Relaxed structures from a DFT study of an adlayer of atomic F on Co/Si-terminated CoSi(100)

They can include metastable forms and reference structures, such as a clean host or a free molecule. Learned potentials proposed many of the starting structures, and made any amorphous part.

A slab (Co48F12Si48), relaxed in rev-vdW-DF2 with the first 48 atoms held:
108
Lattice="12.4992 0 0 -3.1248 9.3744 0 0 0 22.5" pbc="T T F"
Co 0 2.219 6
Co 6.25 2.219 6
Co 3.125 5.344 6
Co 9.374 5.344 6
Co 0 8.469 6
Co 6.25 8.469 6
Si 0.983 0 6.055
Si 7.232 0 6.055
Si 4.107 3.125 6.055
Si 10.357 3.125 6.055
Si 0.983 6.25 6.055
Si 7.232 6.25 6.055
Si 4.687 0.58 6.874
Si 10.937 0.58 6.874
Co 2.468 1.562 6.929
Co 8.718 1.562 6.929
Si 1.562 3.704 6.874
Si 7.812 3.704 6.874
Co -0.657 4.687 6.929
Co 5.593 4.687 6.929
Si -1.562 6.829 6.874
Si 4.687 6.829 6.874
Co 2.468 7.812 6.929
Co 8.718 7.812 6.929
Co 4.687 2.468 8.21
Co 10.937 2.468 8.21
Co 1.562 5.593 8.21
Co 7.812 5.593 8.21
Co -1.562 8.718 8.21
Co 4.687 8.718 8.21
Si 0.58 1.562 8.264
Si 6.829 1.562 8.264
Si 3.704 4.687 8.264
Si 9.954 4.687 8.264
Si 0.58 7.812 8.264
Si 6.829 7.812 8.264
Co 5.344 0 9.139
Co 11.594 0 9.139
Si 3.125 0.983 9.084
Si 9.374 0.983 9.084
Co 2.219 3.125 9.139
Co 8.469 3.125 9.139
Si 0 4.107 9.084
Si 6.25 4.107 9.084
Co -0.906 6.25 9.139
Co 5.344 6.25 9.139
Si 3.125 7.232 9.084
Si 9.374 7.232 9.084
Co 0.018 2.218 10.41
Co 6.267 2.226 10.398
Co 3.122 5.346 10.412
Co 9.388 5.362 10.402
Co 0.008 8.482 10.414
Co 6.255 8.469 10.41
Si 4.101 3.122 10.488
Si 10.354 3.117 10.491
Si 0.961 6.228 10.52
Si 7.23 6.251 10.488
Si 4.108 9.347 10.501
Si -2.149 9.359 10.524
Si 4.719 0.553 11.304
Co 2.515 1.521 11.32
Co 8.734 1.52 11.27
Si 7.842 3.669 11.285
Co -0.654 4.644 11.286
Co 5.615 4.648 11.294
Co 2.496 7.767 11.27
Co 8.755 7.794 11.287
Si 10.892 0.552 11.373
Si 1.502 3.689 11.385
Si -1.59 6.819 11.377
Si 4.642 6.817 11.374
Co 7.822 5.511 12.54
Co 4.759 2.47 12.563
Co 11.066 2.479 12.561
Co 1.691 5.597 12.625
Co 4.856 8.738 12.618
Si 6.954 7.749 12.722
Co -1.415 8.757 12.653
Si 0.681 1.533 12.777
Si 6.909 1.629 12.752
Si 3.801 4.644 12.758
Si 10.019 4.79 12.809
Si 0.712 7.844 12.766
Co 2.355 9.349 13.343
Co 2.294 3.037 13.383
Co 8.569 3.117 13.351
Co 5.404 6.163 13.376
Co -0.813 6.273 13.419
Co 11.586 0.06 13.468
Si 3.335 0.942 13.674
Si 6.39 4.021 13.671
Si 10.627 1.745 14.612
Si -2.013 7.769 14.562
Si 1.258 5.085 14.745
Si 4.439 8.264 14.758
F 8.878 7.897 14.978
F 9.069 2.017 15.123
F -0.341 5.086 15.17
F 4.575 6.668 15.225
F 3.162 0.873 15.291
F 1.668 3.57 15.309
F 6.074 3.851 15.26
F 2.929 8.615 15.32
F 11.412 2.259 15.91
F 1.904 6.016 15.866
F 5.384 8.933 15.86
F -1.398 7.994 16.02

A slab (Co48F12Si48), relaxed in rev-vdW-DF2 with the first 48 atoms held:
108
Lattice="12.4992 0 0 -3.1248 9.3744 0 0 0 22.5" pbc="T T F"
Co 0 2.219 6
Co 6.25 2.219 6
Co 3.125 5.344 6
Co 9.374 5.344 6
Co 0 8.469 6
Co 6.25 8.469 6
Si 0.983 0 6.055
Si 7.232 0 6.055
Si 4.107 3.125 6.055
Si 10.357 3.125 6.055
Si 0.983 6.25 6.055
Si 7.232 6.25 6.055
Si 4.687 0.58 6.874
Si 10.937 0.58 6.874
Co 2.468 1.562 6.929
Co 8.718 1.562 6.929
Si 1.562 3.704 6.874
Si 7.812 3.704 6.874
Co -0.657 4.687 6.929
Co 5.593 4.687 6.929
Si -1.562 6.829 6.874
Si 4.687 6.829 6.874
Co 2.468 7.812 6.929
Co 8.718 7.812 6.929
Co 4.687 2.468 8.21
Co 10.937 2.468 8.21
Co 1.562 5.593 8.21
Co 7.812 5.593 8.21
Co -1.562 8.718 8.21
Co 4.687 8.718 8.21
Si 0.58 1.562 8.264
Si 6.829 1.562 8.264
Si 3.704 4.687 8.264
Si 9.954 4.687 8.264
Si 0.58 7.812 8.264
Si 6.829 7.812 8.264
Co 5.344 0 9.139
Co 11.594 0 9.139
Si 3.125 0.983 9.084
Si 9.374 0.983 9.084
Co 2.219 3.125 9.139
Co 8.469 3.125 9.139
Si 0 4.107 9.084
Si 6.25 4.107 9.084
Co -0.906 6.25 9.139
Co 5.344 6.25 9.139
Si 3.125 7.232 9.084
Si 9.374 7.232 9.084
Co -0.004 2.206 10.415
Co 6.248 2.223 10.411
Co 9.378 5.348 10.403
Co 3.153 5.356 10.4
Co 0.024 8.458 10.403
Co 6.246 8.486 10.436
Si 4.101 3.136 10.488
Si 10.342 3.111 10.505
Si 0.993 6.24 10.502
Si 7.22 6.244 10.483
Si -2.132 9.36 10.493
Si 4.102 9.356 10.572
Si 4.659 0.511 11.342
Si 10.96 0.544 11.326
Co 2.484 1.521 11.267
Si 1.534 3.661 11.309
Si 7.769 3.716 11.326
Co -0.649 4.633 11.277
Co 5.606 4.689 11.284
Si -1.533 6.794 11.268
Co 2.541 7.766 11.297
Co 8.749 7.759 11.287
Co 8.738 1.539 11.359
Si 4.66 6.848 11.39
Co 4.67 2.409 12.535
Co 1.643 5.527 12.543
Co 10.897 2.412 12.599
Co 7.874 5.646 12.59
Co -1.518 8.627 12.561
Si 0.674 1.556 12.735
Si 6.82 1.662 12.709
Si 9.998 4.745 12.744
Si 6.912 7.77 12.722
Si 3.819 4.668 12.783
Si 0.716 7.787 12.761
Co 4.877 8.852 12.813
Co 2.28 3.094 13.344
Co -0.789 6.181 13.3
Co 5.385 0.04 13.409
Co 8.438 3.242 13.399
Co 5.374 6.264 13.443
Co 8.605 9.266 13.353
Si 9.571 7.119 13.647
Si 9.449 1.013 13.776
Si 3.601 1.252 14.238
Si 0.486 4.343 14.165
Si 6.829 4.615 14.405
F -0.762 3.237 14.489
F 2.388 0.151 14.58
F 10.541 0.362 14.928
Si 4.27 8.239 14.857
F 8.699 1.948 14.989
F 5.736 3.572 15.013
F 2.669 8.401 15.247
F 4.455 6.629 15.266
F 9.395 7.091 15.261
F 3.78 1.824 15.733
F 0.738 4.82 15.688
F 7.298 5.334 15.767
F 4.966 8.916 16.121

A slab (Co48F12Si48), relaxed in rev-vdW-DF2 with the first 48 atoms held:
108
Lattice="12.4992 0 0 -3.1248 9.3744 0 0 0 22.5" pbc="T T F"
Co 0 2.219 6
Co 6.25 2.219 6
Co 3.125 5.344 6
Co 9.374 5.344 6
Co 0 8.469 6
Co 6.25 8.469 6
Si 0.983 0 6.055
Si 7.232 0 6.055
Si 4.107 3.125 6.055
Si 10.357 3.125 6.055
Si 0.983 6.25 6.055
Si 7.232 6.25 6.055
Si 4.687 0.58 6.874
Si 10.937 0.58 6.874
Co 2.468 1.562 6.929
Co 8.718 1.562 6.929
Si 1.562 3.704 6.874
Si 7.812 3.704 6.874
Co -0.657 4.687 6.929
Co 5.593 4.687 6.929
Si -1.562 6.829 6.874
Si 4.687 6.829 6.874
Co 2.468 7.812 6.929
Co 8.718 7.812 6.929
Co 4.687 2.468 8.21
Co 10.937 2.468 8.21
Co 1.562 5.593 8.21
Co 7.812 5.593 8.21
Co -1.562 8.718 8.21
Co 4.687 8.718 8.21
Si 0.58 1.562 8.264
Si 6.829 1.562 8.264
Si 3.704 4.687 8.264
Si 9.954 4.687 8.264
Si 0.58 7.812 8.264
Si 6.829 7.812 8.264
Co 5.344 0 9.139
Co 11.594 0 9.139
Si 3.125 0.983 9.084
Si 9.374 0.983 9.084
Co 2.219 3.125 9.139
Co 8.469 3.125 9.139
Si 0 4.107 9.084
Si 6.25 4.107 9.084
Co -0.906 6.25 9.139
Co 5.344 6.25 9.139
Si 3.125 7.232 9.084
Si 9.374 7.232 9.084
Co -0.009 2.216 10.436
Co 6.263 2.206 10.421
Co 3.136 5.331 10.398
Co 9.373 5.354 10.408
Co -0.001 8.481 10.409
Co 6.284 8.477 10.401
Si 4.116 3.104 10.492
Si 0.968 6.238 10.477
Si 7.235 6.261 10.495
Si -2.147 9.358 10.518
Si 4.118 9.366 10.486
Si 10.349 3.101 10.561
Si 4.704 0.528 11.341
Co 2.522 1.514 11.325
Co 8.788 1.51 11.284
Si 7.791 3.642 11.329
Si 1.558 3.682 11.299
Co 5.596 4.645 11.294
Co -0.643 4.66 11.305
Si -1.602 6.835 11.336
Si 4.701 6.796 11.258
Co 2.482 7.745 11.285
Co 8.74 7.816 11.304
Si 10.9 0.595 11.412
Co 7.799 5.53 12.549
Co 1.585 5.574 12.544
Co 4.718 8.626 12.531
Co 4.661 2.412 12.57
Si 6.954 1.51 12.719
Si 0.625 1.557 12.688
Si 9.964 4.761 12.699
Si 0.625 7.804 12.719
Co -1.476 8.772 12.683
Co 11.117 2.621 12.811
Si 3.728 4.735 12.772
Si 6.911 7.831 12.79
Co 2.313 3.041 13.342
Co 5.42 6.185 13.304
Co 8.496 3.136 13.387
Co -0.901 6.299 13.388
Co 2.367 9.247 13.358
Co 8.539 9.362 13.455
Si 3.286 7.086 13.605
Si 0.152 4.159 13.8
Si 2.782 0.925 14.057
Si 6.677 4.32 14.187
Si 9.917 7.601 14.357
F 5.466 3.16 14.459
F 4.296 0.507 14.77
F 8.721 6.55 14.782
Si 10.526 2.001 14.857
F 1.18 3.543 15.005
F -0.679 5.067 14.997
F 8.915 2.094 15.222
F 2.918 7.057 15.195
F 10.779 0.401 15.275
F 2.064 1.033 15.501
F 6.811 4.796 15.721
F -2.137 8.023 15.843
F 11.172 2.707 16.129

A slab (Co48F15Si48), relaxed in rev-vdW-DF2 with the first 48 atoms held:
111
Lattice="12.4992 0 0 -3.1248 9.3744 0 0 0 22.5" pbc="T T F"
Co 0 2.219 6
Co 6.25 2.219 6
Co 3.125 5.344 6
Co 9.374 5.344 6
Co 0 8.469 6
Co 6.25 8.469 6
Si 0.983 0 6.055
Si 7.232 0 6.055
Si 4.107 3.125 6.055
Si 10.357 3.125 6.055
Si 0.983 6.25 6.055
Si 7.232 6.25 6.055
Si 4.687 0.58 6.874
Si 10.937 0.58 6.874
Co 2.468 1.562 6.929
Co 8.718 1.562 6.929
Si 1.562 3.704 6.874
Si 7.812 3.704 6.874
Co -0.657 4.687 6.929
Co 5.593 4.687 6.929
Si -1.562 6.829 6.874
Si 4.687 6.829 6.874
Co 2.468 7.812 6.929
Co 8.718 7.812 6.929
Co 4.687 2.468 8.21
Co 10.937 2.468 8.21
Co 1.562 5.593 8.21
Co 7.812 5.593 8.21
Co -1.562 8.718 8.21
Co 4.687 8.718 8.21
Si 0.58 1.562 8.264
Si 6.829 1.562 8.264
Si 3.704 4.687 8.264
Si 9.954 4.687 8.264
Si 0.58 7.812 8.264
Si 6.829 7.812 8.264
Co 5.344 0 9.139
Co 11.594 0 9.139
Si 3.125 0.983 9.084
Si 9.374 0.983 9.084
Co 2.219 3.125 9.139
Co 8.469 3.125 9.139
Si 0 4.107 9.084
Si 6.25 4.107 9.084
Co -0.906 6.25 9.139
Co 5.344 6.25 9.139
Si 3.125 7.232 9.084
Si 9.374 7.232 9.084
Co 0.013 2.235 10.403
Co 6.263 2.23 10.395
Co 3.138 5.36 10.403
Co 9.387 5.355 10.395
Co 0.013 8.479 10.395
Co 6.262 8.485 10.403
Si 7.216 0.005 10.522
Si 4.104 3.123 10.482
Si 10.341 3.13 10.522
Si 7.229 6.248 10.482
Si 0.967 6.255 10.522
Si -2.145 9.373 10.482
Si 4.641 0.552 11.337
Co 2.497 1.534 11.269
Co 8.76 1.518 11.3
Si 7.766 3.677 11.337
Co -0.615 4.642 11.3
Co 5.622 4.659 11.269
Si -1.609 6.802 11.337
Co 2.51 7.767 11.3
Co 8.746 7.783 11.269
Si 10.921 0.542 11.396
Si 1.547 3.667 11.396
Si 4.672 6.792 11.396
Co 4.807 2.432 12.535
Co 11.018 2.487 12.549
Co 1.643 5.611 12.549
Co 7.931 5.556 12.535
Co -1.443 8.681 12.535
Co 4.768 8.736 12.549
Si 0.7 1.519 12.711
Si 3.824 4.644 12.711
Si 6.949 7.769 12.711
Si 7.032 1.706 12.92
Si 10.156 4.831 12.919
Si 0.783 7.956 12.92
Co 8.743 3.123 13.348
Co -0.631 6.247 13.348
Co 2.494 9.372 13.348
Co 2.348 3.033 13.419
Co 5.472 6.159 13.42
Co 8.597 9.283 13.42
Si 4.518 1.424 14.576
Si 7.642 4.549 14.576
Si -1.732 7.673 14.576
F 10.924 0.963 14.989
F 2.927 1.474 15.004
Si 9.462 1.835 15.026
F 1.553 4.09 14.989
F 6.052 4.599 15.004
Si 0.089 4.957 15.024
F 4.675 7.214 14.99
F 9.177 7.722 15.004
Si 3.212 8.084 15.026
F -0.824 3.635 15.25
F 8.546 0.516 15.257
F 2.298 6.763 15.254
F 5.174 2.07 15.884
F 8.298 5.195 15.883
F -1.076 8.318 15.884
F 9.548 2.472 16.484
F 0.168 5.593 16.483
F 3.294 8.72 16.485

A slab (Co48F15Si48), relaxed in rev-vdW-DF2 with the first 48 atoms held:
111
Lattice="12.4992 0 0 -3.1248 9.3744 0 0 0 22.5" pbc="T T F"
Co 0 2.219 6
Co 6.25 2.219 6
Co 3.125 5.344 6
Co 9.374 5.344 6
Co 0 8.469 6
Co 6.25 8.469 6
Si 0.983 0 6.055
Si 7.232 0 6.055
Si 4.107 3.125 6.055
Si 10.357 3.125 6.055
Si 0.983 6.25 6.055
Si 7.232 6.25 6.055
Si 4.687 0.58 6.874
Si 10.937 0.58 6.874
Co 2.468 1.562 6.929
Co 8.718 1.562 6.929
Si 1.562 3.704 6.874
Si 7.812 3.704 6.874
Co -0.657 4.687 6.929
Co 5.593 4.687 6.929
Si -1.562 6.829 6.874
Si 4.687 6.829 6.874
Co 2.468 7.812 6.929
Co 8.718 7.812 6.929
Co 4.687 2.468 8.21
Co 10.937 2.468 8.21
Co 1.562 5.593 8.21
Co 7.812 5.593 8.21
Co -1.562 8.718 8.21
Co 4.687 8.718 8.21
Si 0.58 1.562 8.264
Si 6.829 1.562 8.264
Si 3.704 4.687 8.264
Si 9.954 4.687 8.264
Si 0.58 7.812 8.264
Si 6.829 7.812 8.264
Co 5.344 0 9.139
Co 11.594 0 9.139
Si 3.125 0.983 9.084
Si 9.374 0.983 9.084
Co 2.219 3.125 9.139
Co 8.469 3.125 9.139
Si 0 4.107 9.084
Si 6.25 4.107 9.084
Co -0.906 6.25 9.139
Co 5.344 6.25 9.139
Si 3.125 7.232 9.084
Si 9.374 7.232 9.084
Co 0.015 2.205 10.394
Co 6.257 2.238 10.411
Co 9.376 5.341 10.398
Co 3.135 5.355 10.409
Co 0.022 8.492 10.391
Co 6.248 8.473 10.405
Si 4.106 3.115 10.494
Si 10.364 3.086 10.5
Si 0.977 6.25 10.497
Si 7.228 6.255 10.505
Si -2.136 9.361 10.505
Si 4.08 9.355 10.515
Co 2.51 1.535 11.288
Co 8.74 1.517 11.252
Si 1.516 3.669 11.341
Si 7.843 3.682 11.285
Co -0.626 4.631 11.255
Co 5.621 4.669 11.313
Si -1.591 6.77 11.323
Co 2.451 7.801 11.316
Co 8.74 7.8 11.275
Si 10.896 0.564 11.383
Si 4.62 6.855 11.37
Si 4.633 0.529 11.466
Co 4.777 2.543 12.597
Co 11.131 2.462 12.603
Co 7.818 5.532 12.597
Co 1.655 5.568 12.582
Co -1.463 8.61 12.555
Co 4.887 8.769 12.62
Si 6.917 1.613 12.72
Si 3.771 4.674 12.744
Si 10.045 4.671 12.71
Si 6.953 7.799 12.737
Si 0.758 1.484 12.762
Si 0.718 7.736 12.91
Co 8.579 3.057 13.312
Co 2.229 3.138 13.408
Co -0.883 6.173 13.357
Co 5.342 6.205 13.368
Co 8.603 9.311 13.413
Co 5.446 0.219 13.538
Si 6.404 4.017 13.64
Si 9.857 7.461 14.236
Si 3.723 1.621 14.431
F 1.295 8.09 14.483
F 8.617 6.363 14.566
Si 10.702 2.08 14.747
Si 1.275 5.165 14.751
Si 4.64 8.424 14.816
F 2.638 0.526 14.96
F 9.104 2.095 15.18
F 4.514 6.801 15.178
F 11.214 0.609 15.324
F 1.431 3.585 15.269
F 6.249 4.034 15.254
F -0.263 5.483 15.267
F 3.378 9.105 15.589
F 4.164 2.288 15.823
F 11.313 3.055 15.847
F -2.283 7.842 15.755
F 5.845 8.802 15.793
F 2.147 5.897 15.86

A slab (Co48F15Si48), relaxed in rev-vdW-DF2 with the first 48 atoms held:
111
Lattice="12.4992 0 0 -3.1248 9.3744 0 0 0 22.5" pbc="T T F"
Co 0 2.219 6
Co 6.25 2.219 6
Co 3.125 5.344 6
Co 9.374 5.344 6
Co 0 8.469 6
Co 6.25 8.469 6
Si 0.983 0 6.055
Si 7.232 0 6.055
Si 4.107 3.125 6.055
Si 10.357 3.125 6.055
Si 0.983 6.25 6.055
Si 7.232 6.25 6.055
Si 4.687 0.58 6.874
Si 10.937 0.58 6.874
Co 2.468 1.562 6.929
Co 8.718 1.562 6.929
Si 1.562 3.704 6.874
Si 7.812 3.704 6.874
Co -0.657 4.687 6.929
Co 5.593 4.687 6.929
Si -1.562 6.829 6.874
Si 4.687 6.829 6.874
Co 2.468 7.812 6.929
Co 8.718 7.812 6.929
Co 4.687 2.468 8.21
Co 10.937 2.468 8.21
Co 1.562 5.593 8.21
Co 7.812 5.593 8.21
Co -1.562 8.718 8.21
Co 4.687 8.718 8.21
Si 0.58 1.562 8.264
Si 6.829 1.562 8.264
Si 3.704 4.687 8.264
Si 9.954 4.687 8.264
Si 0.58 7.812 8.264
Si 6.829 7.812 8.264
Co 5.344 0 9.139
Co 11.594 0 9.139
Si 3.125 0.983 9.084
Si 9.374 0.983 9.084
Co 2.219 3.125 9.139
Co 8.469 3.125 9.139
Si 0 4.107 9.084
Si 6.25 4.107 9.084
Co -0.906 6.25 9.139
Co 5.344 6.25 9.139
Si 3.125 7.232 9.084
Si 9.374 7.232 9.084
Co 0.004 2.211 10.395
Co 6.26 2.238 10.411
Co 9.372 5.345 10.405
Co 3.132 5.363 10.398
Co 0.031 8.49 10.38
Co 6.254 8.473 10.408
Si 4.109 3.127 10.464
Si 10.344 3.088 10.508
Si 0.982 6.249 10.496
Si 7.222 6.246 10.514
Si -2.136 9.364 10.505
Si 4.084 9.355 10.538
Co 2.497 1.535 11.273
Co 8.744 1.51 11.271
Si 1.514 3.675 11.339
Co -0.633 4.634 11.25
Co 5.628 4.686 11.273
Si -1.544 6.792 11.272
Co 2.457 7.799 11.321
Co 8.754 7.773 11.304
Si 10.889 0.561 11.387
Si 7.786 3.699 11.36
Si 4.625 6.825 11.406
Si 4.642 0.512 11.452
Co 4.724 2.487 12.518
Co -1.441 8.613 12.548
Co 11.127 2.476 12.61
Co 1.668 5.576 12.58
Co 7.942 5.628 12.65
Co 4.911 8.721 12.629
Si 6.932 1.692 12.746
Si 3.787 4.662 12.673
Si 10.063 4.699 12.726
Si 0.77 1.498 12.759
Si 6.966 7.779 12.812
Si 0.748 7.762 12.945
Co -0.828 6.159 13.299
Co 2.254 3.144 13.398
Co 8.626 3.099 13.376
Co 5.396 6.175 13.435
Co 8.608 9.301 13.368
Co 5.485 0.257 13.538
Si 9.58 7.173 13.681
Si 3.764 1.63 14.43
F 1.354 8.113 14.506
Si 7.455 4.556 14.562
Si 10.747 2.016 14.746
Si 1.264 5.149 14.75
Si 4.623 8.492 14.828
F 5.847 4.588 14.921
F 2.683 0.567 15.025
F 9.14 1.939 15.135
F 4.341 6.886 15.122
F -0.286 5.466 15.236
F 11.295 0.554 15.316
F 1.411 3.563 15.254
F 9.394 7.109 15.294
F 3.426 9.273 15.612
F 4.266 2.358 15.775
F 5.857 8.717 15.819
F 11.291 2.999 15.873
F 2.103 5.864 15.893
F 8.057 4.794 16.02

A slab (Co48F15Si48), relaxed in rev-vdW-DF2 with the first 48 atoms held:
111
Lattice="12.4992 0 0 -3.1248 9.3744 0 0 0 22.5" pbc="T T F"
Co 0 2.219 6
Co 6.25 2.219 6
Co 3.125 5.344 6
Co 9.374 5.344 6
Co 0 8.469 6
Co 6.25 8.469 6
Si 0.983 0 6.055
Si 7.232 0 6.055
Si 4.107 3.125 6.055
Si 10.357 3.125 6.055
Si 0.983 6.25 6.055
Si 7.232 6.25 6.055
Si 4.687 0.58 6.874
Si 10.937 0.58 6.874
Co 2.468 1.562 6.929
Co 8.718 1.562 6.929
Si 1.562 3.704 6.874
Si 7.812 3.704 6.874
Co -0.657 4.687 6.929
Co 5.593 4.687 6.929
Si -1.562 6.829 6.874
Si 4.687 6.829 6.874
Co 2.468 7.812 6.929
Co 8.718 7.812 6.929
Co 4.687 2.468 8.21
Co 10.937 2.468 8.21
Co 1.562 5.593 8.21
Co 7.812 5.593 8.21
Co -1.562 8.718 8.21
Co 4.687 8.718 8.21
Si 0.58 1.562 8.264
Si 6.829 1.562 8.264
Si 3.704 4.687 8.264
Si 9.954 4.687 8.264
Si 0.58 7.812 8.264
Si 6.829 7.812 8.264
Co 5.344 0 9.139
Co 11.594 0 9.139
Si 3.125 0.983 9.084
Si 9.374 0.983 9.084
Co 2.219 3.125 9.139
Co 8.469 3.125 9.139
Si 0 4.107 9.084
Si 6.25 4.107 9.084
Co -0.906 6.25 9.139
Co 5.344 6.25 9.139
Si 3.125 7.232 9.084
Si 9.374 7.232 9.084
Co 0.001 2.214 10.402
Co 6.26 2.233 10.407
Co 3.136 5.333 10.406
Co 9.378 5.366 10.41
Co 0.008 8.467 10.412
Co 6.25 8.459 10.41
Si 4.109 3.126 10.501
Si 10.343 3.115 10.494
Si 0.983 6.219 10.496
Si 7.233 6.237 10.518
Si -2.138 9.367 10.498
Si 4.097 9.368 10.494
Si 4.681 0.525 11.322
Si 10.901 0.578 11.329
Co 2.498 1.54 11.283
Co 8.752 1.517 11.269
Co -0.628 4.638 11.26
Co 5.645 4.667 11.296
Co 2.505 7.754 11.257
Si 1.522 3.676 11.37
Si 7.794 3.675 11.36
Si -1.543 6.781 11.357
Si 4.63 6.785 11.39
Co 8.771 7.78 11.353
Co 4.723 2.386 12.559
Co 11.06 2.47 12.594
Co 1.698 5.557 12.601
Co -1.564 8.681 12.573
Co 4.761 8.71 12.588
Si 0.665 1.558 12.715
Si 6.928 1.59 12.746
Si 3.837 4.653 12.749
Si 10.041 4.698 12.699
Co 7.909 5.622 12.657
Si 0.698 7.806 12.7
Si 6.839 7.835 12.678
Co 2.33 3.015 13.397
Co 8.567 3.102 13.375
Co -0.73 6.163 13.374
Co 5.459 6.177 13.431
Co 2.275 9.345 13.364
Co 8.446 9.335 13.377
Si 8.909 7.192 14.039
Si 3.573 1.153 14.208
Si 6.847 4.399 14.324
F 2.321 0.033 14.492
Si 10.665 2.103 14.746
F -2.07 6.854 14.713
Si 4.409 8.314 14.739
F 5.624 3.384 14.769
Si 1.457 5.086 14.764
F 2.843 8.46 15.241
F 10.933 0.552 15.272
F 9.123 2.343 15.288
F 1.72 3.531 15.306
F -0.08 5.312 15.281
F 4.779 6.787 15.295
F 8.181 7.266 15.483
F 3.857 1.5 15.753
F 11.508 2.919 15.822
F 7.364 4.766 15.803
F 2.303 5.897 15.841
F 5.171 9.209 15.811

A slab (Co48F15Si48), relaxed in rev-vdW-DF2 with the first 48 atoms held:
111
Lattice="12.4992 0 0 -3.1248 9.3744 0 0 0 22.5" pbc="T T F"
Co 0 2.219 6
Co 6.25 2.219 6
Co 3.125 5.344 6
Co 9.374 5.344 6
Co 0 8.469 6
Co 6.25 8.469 6
Si 0.983 0 6.055
Si 7.232 0 6.055
Si 4.107 3.125 6.055
Si 10.357 3.125 6.055
Si 0.983 6.25 6.055
Si 7.232 6.25 6.055
Si 4.687 0.58 6.874
Si 10.937 0.58 6.874
Co 2.468 1.562 6.929
Co 8.718 1.562 6.929
Si 1.562 3.704 6.874
Si 7.812 3.704 6.874
Co -0.657 4.687 6.929
Co 5.593 4.687 6.929
Si -1.562 6.829 6.874
Si 4.687 6.829 6.874
Co 2.468 7.812 6.929
Co 8.718 7.812 6.929
Co 4.687 2.468 8.21
Co 10.937 2.468 8.21
Co 1.562 5.593 8.21
Co 7.812 5.593 8.21
Co -1.562 8.718 8.21
Co 4.687 8.718 8.21
Si 0.58 1.562 8.264
Si 6.829 1.562 8.264
Si 3.704 4.687 8.264
Si 9.954 4.687 8.264
Si 0.58 7.812 8.264
Si 6.829 7.812 8.264
Co 5.344 0 9.139
Co 11.594 0 9.139
Si 3.125 0.983 9.084
Si 9.374 0.983 9.084
Co 2.219 3.125 9.139
Co 8.469 3.125 9.139
Si 0 4.107 9.084
Si 6.25 4.107 9.084
Co -0.906 6.25 9.139
Co 5.344 6.25 9.139
Si 3.125 7.232 9.084
Si 9.374 7.232 9.084
Co 0.007 2.225 10.404
Co 6.261 2.247 10.409
Co 3.141 5.354 10.397
Co 9.368 5.353 10.415
Co 0.006 8.478 10.393
Co 6.243 8.469 10.351
Si 0.961 0.006 10.494
Si 4.106 3.135 10.479
Si 10.342 3.085 10.517
Si 0.984 6.228 10.521
Si 4.093 9.365 10.532
Si 7.211 6.261 10.594
Si 4.669 0.538 11.325
Co 2.489 1.548 11.273
Co 8.722 1.508 11.273
Co -0.615 4.63 11.257
Co 5.618 4.694 11.296
Si -1.553 6.794 11.274
Si 4.667 6.872 11.299
Co 2.502 7.777 11.272
Co 8.726 7.762 11.347
Si 10.813 0.485 11.432
Si 1.53 3.694 11.381
Si 7.78 3.699 11.383
Co 4.728 2.41 12.524
Co -1.529 8.657 12.53
Co 11.106 2.43 12.6
Co 1.769 5.618 12.616
Co 4.885 8.744 12.604
Si 3.83 4.598 12.723
Si 10.117 4.695 12.742
Co 8.019 5.624 12.706
Si 0.683 7.902 12.742
Si 0.727 1.505 12.763
Si 6.934 1.649 12.793
Co -0.728 6.215 13.28
Co 5.41 0.071 13.399
Co 2.31 3.059 13.421
Co 8.61 3.117 13.398
Co 5.103 6.433 13.384
Co 8.519 9.249 13.389
Si 9.663 7.165 13.71
Si 7.072 7.497 13.687
Si 3.746 1.375 14.381
Si 7.391 4.571 14.586
Si 1.277 5.176 14.747
Si 10.775 2.056 14.763
F 2.62 0.37 15.009
F 5.808 4.594 14.963
Si 4.34 7.884 15.022
F 2.738 8.359 15.074
F 9.201 2.17 15.229
F 1.527 3.602 15.249
F -0.289 5.416 15.206
F 11.185 0.55 15.324
F 9.736 7.058 15.326
F 7.058 7.424 15.335
F 5.01 9.258 15.511
F 4.314 2.063 15.725
F 11.489 2.969 15.852
F 2.046 5.947 15.903
F 8.062 4.76 16.018
F 4.453 6.927 16.292
